Relaxed structures: P63/mmc Ti(0001) on P63/mmc La(0001)

7 cells of Ti(0001) on 4 of La(0001), with [5-4-10] along [11-20]; the film is strained by −3.2% and −3.2% in the plane and +2.0% along its normal. The learned potential PET-MAD placed the film on the substrate, for up to three pairs of terminations. DFT then relaxed up to 6 Å on each side of the interface, with the rest of the substrate held and the rest of the film rigid, and the same atoms of each slab alone.

The interface (La16Ti35), relaxed in r2SCAN+rVV10:
51
Lattice="7.5005 0 0 -3.7503 6.4957 0 0 0 34.56" pbc="T T F"
La 0.004 2.159 6.948
La 3.754 2.159 6.948
La -1.871 5.407 6.948
La 1.879 5.407 6.948
La -1.863 3.236 9.717
La 1.887 3.236 9.717
La -3.738 6.484 9.717
La 0.012 6.484 9.717
La -1.777 5.197 12.835
La 3.956 2.031 12.873
La 0.254 2.055 12.892
La 1.961 5.322 12.866
La 2.067 0.873 15.711
La 0.094 4.255 15.742
La 3.752 4.342 15.708
La 5.944 1.064 15.759
Ti 3.934 2.17 18.496
Ti 1.282 3.067 18.516
Ti -1.48 4.021 18.546
Ti 0.726 5.916 18.522
Ti 1.786 0.283 18.626
Ti 6.637 1.273 18.639
Ti 3.36 4.974 18.611
Ti 3.413 0.633 20.814
Ti 0.728 1.562 20.85
Ti 5.512 2.499 20.829
Ti 2.856 3.393 20.816
Ti 0.176 4.336 20.779
Ti 2.311 6.193 20.843
Ti -2.507 5.263 20.851
Ti 1.786 0.317 23.248
Ti 6.607 1.245 23.248
Ti 3.929 2.173 23.248
Ti 1.25 3.1 23.248
Ti -1.429 4.028 23.248
Ti 3.393 4.956 23.248
Ti 0.714 5.884 23.248
Ti 3.396 0.621 25.644
Ti 0.718 1.549 25.644
Ti 5.539 2.477 25.644
Ti 2.861 3.405 25.644
Ti 0.182 4.333 25.644
Ti -2.497 5.261 25.644
Ti 2.325 6.189 25.644
Ti 1.787 0.309 27.862
Ti 6.609 1.237 27.862
Ti 3.93 2.165 27.862
Ti 1.251 3.093 27.862
Ti -1.428 4.021 27.862
Ti 3.394 4.949 27.862
Ti 0.715 5.877 27.862

The strained slab of P63/mmc Ti(0001) alone (Ti35), relaxed in r2SCAN+rVV10:
35
Lattice="7.5005 0 0 -3.7503 6.4957 0 0 0 22.4" pbc="T T F"
Ti 1.751 0.349 6.559
Ti 6.572 1.277 6.559
Ti 3.894 2.205 6.559
Ti 1.215 3.133 6.559
Ti -1.464 4.061 6.559
Ti 3.358 4.989 6.559
Ti 0.679 5.917 6.559
Ti 3.359 0.657 8.772
Ti 0.68 1.585 8.772
Ti 5.502 2.513 8.772
Ti 2.823 3.441 8.772
Ti 0.144 4.369 8.772
Ti -2.535 5.297 8.772
Ti 2.287 6.225 8.772
Ti 1.754 0.349 11.196
Ti 6.576 1.277 11.196
Ti 3.897 2.205 11.196
Ti 1.218 3.133 11.196
Ti -1.461 4.061 11.196
Ti 3.361 4.989 11.196
Ti 0.682 5.917 11.196
Ti 3.365 0.654 13.592
Ti 0.686 1.582 13.592
Ti 5.508 2.51 13.592
Ti 2.829 3.438 13.592
Ti 0.15 4.365 13.592
Ti -2.529 5.293 13.592
Ti 2.293 6.221 13.592
Ti 1.755 0.341 15.81
Ti 6.577 1.269 15.81
Ti 3.898 2.197 15.81
Ti 1.219 3.125 15.81
Ti -1.46 4.053 15.81
Ti 3.362 4.981 15.81
Ti 0.683 5.909 15.81
